Relaxed point defects in CoCuAl2 (P4/mmm)

Each is one defect in a periodic cell, named by the atoms that it adds and removes. Nearby atoms may have rearranged, and its site needn't be the most stable one. Unless it was free, the lattice is the bulk crystal's, which may come from another functional.

One interstitial H atom (Al16Co8Cu8H, net moment 0.1 μB), relaxed in r2SCAN with the lattice free:
33
Lattice="0 5.8621 0 5.8641 5.8621 -0.0001 -14.6603 -14.6552 -11.4144" pbc="T T T"
Al -10.25 -7.328 -10.11
Al -7.318 -7.313 -10.112
Al -10.25 -4.398 -10.11
Al -7.318 -4.413 -10.112
Cu -8.798 -5.863 -8.59
Cu -8.758 -2.932 -8.63
Cu -5.877 -2.932 -8.631
Cu -5.838 -0.001 -8.59
Al -7.318 -4.38 -7.11
Al -4.386 -4.348 -7.133
Al -7.318 -1.484 -7.11
Al -4.386 -1.516 -7.133
Co -5.93 -5.863 -5.745
Co -5.845 -2.932 -5.745
H -4.385 -0.001 -5.745
Co -2.841 -0.001 -5.745
Co -2.926 2.93 -5.745
Al -4.385 -4.348 -4.357
Al -4.385 -1.516 -4.357
Al -1.453 1.482 -4.38
Al -1.453 4.378 -4.38
Cu -2.933 -0.001 -2.9
Cu -2.894 2.93 -2.859
Cu -0.013 2.93 -2.859
Cu 0.027 5.861 -2.9
Al -1.453 -1.451 -1.378
Al -1.453 1.449 -1.378
Al 1.479 4.396 -1.38
Al 1.479 7.326 -1.38
Co 0.008 2.93 -0.042
Co 0.017 5.861 -0.033
Co 2.94 5.861 -0.034
Co 2.949 8.792 -0.042
